Relaxed structures: amorphous Sn73Si14In13 oxide

A learned potential made each cell by melting and quenching, and DFT then relaxed it at 0 K.

A cell of the glass, with its volume free (In4O66Si5Sn25), relaxed in r2SCAN+rVV10:
100
Lattice="10.8571 0 0 0 10.8571 0 0 0 10.8571" pbc="T T T"
Sn 6.674 0.639 0.05
O 7.891 6.158 0.273
Sn 9.297 4.668 0.362
O 5.257 4.832 0.401
O 0.603 8.736 0.421
Sn 1.198 2.772 0.553
O 6.047 7.776 0.732
Si 4.718 3.363 0.834
O 5.832 2.191 0.855
O 10.097 2.972 0.904
Sn 4.357 8.81 0.947
Sn 1.074 10.5 1.231
O 9.991 0.033 1.438
O 1.758 6.737 1.426
O 8.787 8.491 1.369
Sn 10.536 7.364 1.647
O 3.022 10.111 1.649
O 7.644 4.185 1.714
Sn 6.358 5.911 1.67
O 7.334 10.855 1.833
O 1.529 1.436 2.017
Si 8.774 10.025 1.969
O 1.473 4.011 2.166
O 4.104 3.58 2.326
O 9.91 5.588 2.312
O 4.366 6.656 2.488
Sn 2.716 5.457 2.711
O 5.05 9.312 2.827
O 1.215 9.942 3.313
Sn 7.89 3.292 3.445
O 6.806 6.731 3.495
In 0.753 2.454 3.649
O 8.766 10.051 3.636
O 4.701 0.957 3.703
O 10.242 7.782 3.679
O 9.53 2.293 3.786
Sn 3.208 10.373 3.764
In 6.522 10.743 3.856
O 6.159 4.111 4.043
O 1.538 6.332 4.125
Sn 4.458 2.972 4.238
Sn 5.08 7.74 4.184
Sn 10.415 5.747 4.287
O 2.601 2.105 4.646
O 3.507 4.768 4.552
O 8.685 4.769 4.63
Sn 10.54 9.62 4.554
O 7.28 1.662 4.69
O 3.264 8.497 4.678
O 0.544 4.05 4.922
O 0.041 0.685 5.138
O 6.134 9.231 5.136
Sn 7.125 5.731 5.366
Sn 9.074 1.331 5.621
O 2.866 10.642 5.845
Sn 1.977 5.238 5.852
O 5.527 6.775 5.935
O 4.819 2.686 6.221
O 8.341 7.205 6.232
O 0.429 8.802 6.206
O 10.855 6.005 6.314
O 8.74 10.339 6.441
Sn 2.61 1.677 6.599
Sn 2.447 8.727 6.685
O 6.907 4.38 6.776
O 2.88 6.726 6.861
In 6.718 8.507 6.968
O 2.315 3.683 7.089
Si 5.665 3.537 7.345
Sn 10.115 7.508 7.361
O 8.855 2.076 7.453
O 4.332 8.791 7.539
O 1.004 1.404 7.712
O 6.454 10.431 7.997
O 4.657 4.513 8.196
O 3.777 1.498 8.273
O 2.269 10.056 8.432
O 6.424 2.614 8.462
In 4.379 6.725 8.488
O 0.914 7.672 8.455
Sn 8.556 10.573 8.472
O 8.757 8.378 8.571
Sn 4.43 10.5 8.571
Si 8.045 2.736 8.721
Si 1.026 0.25 8.832
O 6.312 7.389 8.756
O 10.453 10.4 8.903
Sn 2.887 3.84 9.007
O 8.602 4.054 9.405
O 2.859 5.747 9.568
O 1.053 3.658 9.687
O 8.158 1.411 9.757
Sn 1.57 7.132 10.249
Sn 7.595 7.895 10.245
O 3.407 8.14 10.213
O 7.75 9.896 10.276
O 1.361 0.779 10.37
O 4.988 10.436 10.524
O 10.489 6.313 10.665
O 3.428 2.963 10.76

A cell of the glass, with its volume free (In4O66Si5Sn25), relaxed in r2SCAN+rVV10:
100
Lattice="10.7686 0 0 0 10.7686 0 0 0 10.7686" pbc="T T T"
O 7.464 3.825 0.013
Si 10.63 2.085 0.227
Sn 2.678 0.341 0.314
Sn 8.185 10.287 0.436
O 1.469 7.056 0.666
O 6.047 6.022 0.772
O 9.788 0.846 0.903
O 3.71 8.516 0.895
O 10.587 3.408 1.119
O 2.705 4.299 1.154
Sn 0.928 5.097 1.229
O 8.826 8.298 1.166
O 6.613 0.662 1.28
O 5.409 3.188 1.344
Sn 5.587 7.968 1.292
O 1.393 10.037 1.446
Sn 6.854 4.551 2.035
O 3.451 1.166 2.068
Sn 1.941 8.232 2.226
O 8.489 5.612 2.414
Sn 3.801 3.322 2.455
O 7.919 2.988 2.646
O 8.466 10.351 2.642
In 10.723 0.194 2.774
O 6.675 7.578 2.91
O 0.27 5.736 2.956
O 5.031 9.401 3.008
Sn 7.207 1.266 3.07
Sn 8.593 8.332 3.162
O 10.694 8.703 3.244
O 2.84 6.773 3.29
O 0.962 1.842 3.392
O 5.265 4.633 3.445
Si 9.58 5.516 3.618
Sn 3.825 0.072 3.76
O 2.268 9.455 3.883
O 5.362 1.508 3.95
O 2.925 3.301 4.153
O 9.191 6.921 4.46
Si 1.81 2.249 4.704
O 9.56 4.318 4.662
Sn 5.645 8.332 4.664
O 10.478 0.019 4.901
O 7.756 1.074 4.932
Si 2.849 6.74 4.924
O 7.576 8.975 4.942
O 2.715 0.917 5.248
Sn 0.657 9.016 5.199
O 3.894 7.871 5.449
Sn 5.25 4.75 5.539
O 6.451 6.556 5.477
O 1.291 7.045 5.485
O 6.861 3.516 5.591
O 3.338 5.384 5.646
O 4.881 10.236 5.566
Sn 6.003 1.483 5.979
O 1.133 2.947 5.976
Sn 9.064 0.297 6.292
Sn 8.162 7.548 6.338
O 4.582 2.923 6.406
Sn 8.601 4.095 6.36
O 9.771 8.88 6.535
O 9.347 2.319 6.728
O 9.241 5.987 6.917
O 1.723 9.393 6.869
O 7.252 0.154 7.116
Sn 3.386 10.414 7.08
In 0.603 6.106 7.335
O 5.164 5.392 7.561
O 4.965 0.842 7.729
Sn 0.413 2.33 7.707
O 10.455 0.461 7.764
O 7.099 8.187 7.87
O 2.291 1.347 7.969
O 2.535 6.727 7.992
O 10.724 4.291 8.141
O 7.694 4.101 8.186
Si 3.666 5.581 8.233
Sn 3.874 2.518 8.315
O 2.829 4.204 8.404
O 4.384 9.161 8.4
In 0.321 9.523 8.554
Sn 6.287 9.841 8.584
O 0.13 7.487 8.86
O 5.378 3.386 9.324
Sn 6.23 5.252 9.495
O 7.218 0.622 9.649
O 9.881 2.411 9.567
Sn 9.12 4.298 9.593
O 8.018 6.21 9.551
O 2.104 9.779 9.629
O 4.318 6.181 9.653
O 9.256 9.405 9.71
In 2.946 7.882 9.767
O 4.195 1.27 10.153
Sn 9.42 7.429 10.231
O 1.352 1.687 10.565
Sn 6.084 2.025 10.625
O 6.518 9.035 10.636
O 10.222 5.604 10.667

A cell of the glass, with its volume free (In6O67Si4Sn25), relaxed in r2SCAN+rVV10:
102
Lattice="10.854 0 0 0 10.854 0 0 0 10.854" pbc="T T T"
O 5.102 2.768 0.321
Sn 4.84 0.746 0.624
Sn 2.18 5.578 0.633
Sn 7.77 7.607 0.566
In 9.57 10.22 0.59
O 0.009 4.998 0.683
Sn 6.211 4.37 0.921
O 6.821 1.068 1.04
Sn 3.019 8.649 1.137
O 4.595 9.736 1.057
O 0.511 0.248 1.175
O 4.327 5.03 1.344
O 1.428 7.362 1.29
O 9.613 8.188 1.31
O 1.272 2.584 1.587
O 7.514 5.812 1.593
O 6.835 8.519 2.03
O 3.75 1.338 2.33
O 8.837 0.194 2.449
Sn 0.115 4 2.427
O 1.963 5.054 2.508
O 9.044 3.443 2.57
Sn 1.716 0.872 2.667
Sn 7.651 1.835 2.666
Sn 10.853 7.543 2.709
O 6.511 3.54 2.817
O 3.909 7.541 2.762
O 2.135 9.663 2.84
In 3.897 5.406 3.278
O 10.068 5.81 3.443
Sn 7.906 5.122 3.576
Sn 6.146 7.857 3.685
O 5.886 5.867 3.805
O 6.028 1.075 4.044
O 10.02 8.769 4.04
O 0.172 1.039 4.073
O 1.399 7.15 4.225
Sn 4.331 2.039 4.329
O 0.792 3.874 4.313
Sn 3.022 8.54 4.288
Sn 9.46 10.69 4.317
O 4.981 9.32 4.428
O 2.434 1.576 4.503
O 8.421 1.612 4.55
O 7.851 7.046 4.578
O 4.036 3.993 4.849
O 7.616 9.709 4.945
O 8.718 4.209 5.177
Sn 0.498 5.684 5.375
O 4.042 7.062 5.537
Sn 0.782 2.33 5.584
Sn 5.975 10.596 5.722
Si 8.575 2.702 5.755
Sn 8.876 8.266 5.812
O 2.448 9.384 5.939
O 4.53 1.06 6.224
O 9.922 10.039 6.223
O 9.816 1.96 6.543
O 7.169 2.649 6.522
Sn 4.26 5.277 6.49
O 10.207 6.931 6.491
O 0.186 4.156 6.627
O 2.147 5.867 6.746
O 6.151 5.053 6.962
O 1.804 2.192 7.236
Sn 2.967 7.979 7.248
O 5.595 9.301 7.2
Si 6.943 3.828 7.653
O 3.541 3.884 7.725
In 3.126 0.663 7.801
O 8.299 8.244 7.767
In 9.781 0.234 8.044
O 7.687 0.269 8.016
Sn 1.409 4.235 8.17
O 4.244 6.72 8.177
O 8.386 4.19 8.257
O 1.238 8.024 8.313
O 3.063 9.571 8.52
Sn 10.019 7.41 8.6
O 1.011 0.173 8.667
O 6.049 2.925 8.695
Sn 6.717 9.5 8.832
O 0.1 5.677 8.967
Si 1.362 9.46 9.197
O 0.109 3.152 9.365
Sn 4.241 3.384 9.518
O 10.45 9.218 9.476
O 5.644 0.26 9.652
Si 4.823 6.703 9.706
O 3.148 1.634 9.781
In 7.398 1.612 9.831
O 2.519 4.454 9.926
O 5.412 5.193 9.922
O 6.033 7.75 9.932
Sn 9.494 4.537 9.956
O 8.748 6.504 9.998
O 9.457 1.017 10.06
O 7.918 9.366 10.438
In 0.899 1.592 10.458
O 3.516 7.062 10.655
O 1.893 9.553 10.698
O 7.894 3.544 10.837

A cell of the glass, with its volume free (In4O66Si5Sn25), relaxed in r2SCAN+rVV10:
100
Lattice="10.8913 0 0 0 10.8913 0 0 0 10.8913" pbc="T T T"
Sn 1.202 1.312 0.112
O 5.842 7.043 0.199
O 2.73 0.014 0.382
Sn 6.339 3.107 0.357
Sn 3.283 8.689 0.434
O 10.396 5.98 0.796
O 3.373 6.641 0.819
Sn 1.445 6.088 0.996
O 1.302 8.262 1.005
Sn 4.59 0.467 1.087
O 6.94 4.752 1.35
Si 0.292 9.496 1.363
O 4.379 2.401 1.713
O 0.961 2.469 1.687
O 7.331 2.194 1.823
O 9.793 8.853 1.813
Sn 6.383 6.499 2.056
O 0.931 10.612 2.308
O 9.74 3.948 2.385
O 7.216 8.196 2.393
O 3.718 9.086 2.351
O 1.404 4.919 2.556
Si 0.384 3.637 2.678
O 5.353 0.234 2.912
Si 8.624 8.767 2.93
Sn 7.902 3.655 3.01
O 4.789 6.371 3.259
O 8.183 10.257 3.341
Sn 4.563 2.003 3.71
O 7.486 5.598 3.665
O 2.632 1.29 3.947
O 5.957 3.502 3.945
O 1.628 8.018 3.937
O 9.13 7.726 4.106
Sn 3.687 8.044 4.051
Sn 1.49 10.522 4.183
O 0.428 3.314 4.338
Sn 6.551 10.365 4.427
O 10.608 9.681 4.583
O 3.502 3.526 4.689
O 8.535 2.93 4.79
Sn 4.876 4.961 4.801
O 5.544 8.64 4.823
Sn 0.072 7.663 5.143
O 3.23 6.162 5.175
O 3.082 9.799 5.199
O 5.554 1.035 5.271
O 10.122 5.822 5.387
Sn 8.069 6.361 5.413
Sn 1.891 2.512 5.47
O 0.615 0.864 5.665
O 7.987 0.048 5.846
Sn 9.912 3.846 6.044
O 5.976 6.05 6.025
In 7.179 2.057 6.239
Sn 9.903 10.619 6.313
O 7.743 7.942 6.535
O 8.206 4.777 6.687
O 3.146 1.722 6.774
Si 2.954 6.444 6.765
O 0.901 3.616 6.925
O 1.384 6.889 6.913
O 3.752 7.845 6.947
Sn 5.784 7.958 6.888
O 10.519 8.686 6.853
O 5.633 3.39 7.034
Sn 3.538 10.632 7.042
O 9.288 2.273 7.201
O 5.422 9.878 7.292
O 3.357 5.234 7.752
O 1.786 10.21 7.849
O 7.023 1.219 8.178
Sn 1.176 8.424 8.247
In 6.796 4.571 8.264
O 9.678 10.754 8.335
In 4.181 2.628 8.45
O 10.25 4.963 8.662
O 5.589 6.994 8.708
O 4.21 0.565 8.758
Sn 0.902 3.789 8.987
Sn 8.798 1.673 9.108
O 7.124 8.942 9.074
O 7.742 6.119 9.239
Sn 6.045 10.704 9.2
O 10.515 8.028 9.445
O 2.722 7.961 9.501
O 2.306 2.482 9.617
In 3.914 5.962 9.724
O 7.789 3.319 9.78
O 5.113 4.114 9.809
Si 6.846 7.434 9.84
O 10.637 2.26 9.881
Sn 9.114 9.507 9.869
Sn 9.584 6.267 9.981
O 1.852 5.182 10.109
O 8.056 0.201 10.401
O 5.656 1.371 10.555
O 8.329 7.807 10.76
O 5.033 9.697 10.848
O 10.882 10.395 10.885

A cell of the glass, with its volume free (In4O66Si5Sn25), relaxed in r2SCAN+rVV10:
100
Lattice="10.8207 0 0 0 10.8207 0 0 0 10.8207" pbc="T T T"
O 9.681 3.408 0.01
Si 1.546 6.924 0.039
Si 4.382 5.72 0.082
O 1.562 8.569 0.322
Sn 5.765 9.802 0.492
Sn 10.63 9.839 0.577
In 7.85 1.723 0.671
O 9.171 6.009 0.718
Sn 3.772 2.112 0.858
O 1.762 2.149 1.02
O 5.754 2.638 0.981
O 4.021 0.116 1.133
O 10.139 1.079 1.079
O 6.995 8.161 1.182
O 1.104 5.994 1.329
O 5.208 5.625 1.543
O 4.614 8.449 1.7
O 7.139 0.075 1.842
O 9.381 8.977 1.873
In 2.859 9.39 2.073
O 1.066 10.367 2.251
O 7.856 3.262 2.413
Sn 5.783 3.845 2.535
In 9.224 5.011 2.529
O 3.815 3.15 2.646
Sn 0.547 1.423 2.684
Sn 5.973 7.332 2.68
Si 1.298 6.279 2.898
O 1.525 7.866 2.979
O 0.293 3.378 3.064
O 7.494 6.155 3.226
Sn 8.268 9.895 3.216
O 9.637 0.788 3.631
O 2.507 5.47 3.582
O 10.709 6.073 3.69
O 6.538 8.972 3.801
Sn 2.208 3.585 4.074
O 1.923 1.555 4.209
O 3.124 9.145 4.29
In 8.628 2.514 4.392
O 5.795 4.518 4.386
O 5.317 6.95 4.618
O 10.11 9.073 4.624
O 8.905 4.523 4.699
Sn 1.226 8.721 4.772
O 6.705 2.041 5.019
O 4.702 0.065 5.141
O 8.051 10.559 5.183
Sn 7.183 5.96 5.301
Sn 4.829 8.799 5.252
O 3.618 2.936 5.418
O 0.94 4.196 5.689
Sn 10.34 5.659 5.725
Sn 10 10.719 5.771
O 1.217 10.451 5.864
Sn 2.96 0.926 5.983
O 9.96 1.917 5.96
Sn 5.457 3.34 5.987
O 8.821 6.882 5.966
O 1.28 7.11 6.064
Sn 6.476 0.374 6.191
O 7.114 4.327 6.65
O 6.031 9.316 6.819
O 3.834 7.78 6.905
O 5.15 1.614 7.133
Sn 0.236 3.006 7.234
O 6.271 6.643 7.256
O 2.088 2.241 7.374
Si 2.395 7.062 7.351
O 3.331 10.549 7.535
O 9.587 10.227 7.629
O 10.044 4.693 7.658
O 2.613 5.541 7.804
O 7.532 1.057 7.853
O 4.88 3.984 7.934
Sn 5.465 8.118 8.368
Sn 6.664 5.098 8.498
O 1.824 8.099 8.455
Si 8.947 0.552 8.556
O 10.083 1.807 8.602
Sn 3.004 3.754 8.682
Sn 5.761 1.979 8.986
Sn 2.489 9.817 9.122
O 8.273 6.122 9.193
O 1.083 3.567 9.28
O 7.041 3.401 9.519
O 3.788 1.976 9.609
O 6.883 8.779 9.613
O 5.433 6.238 9.75
O 0.662 6.263 9.701
O 4.325 9.183 9.718
Sn 9.933 5.08 9.771
O 1.063 0.094 10.011
O 9.926 8.577 10.048
O 8.783 0.278 10.118
O 6.226 0.635 10.287
Sn 0.319 2.044 10.387
O 3.746 4.264 10.582
Sn 8.322 7.67 10.624
O 3.162 6.743 10.798
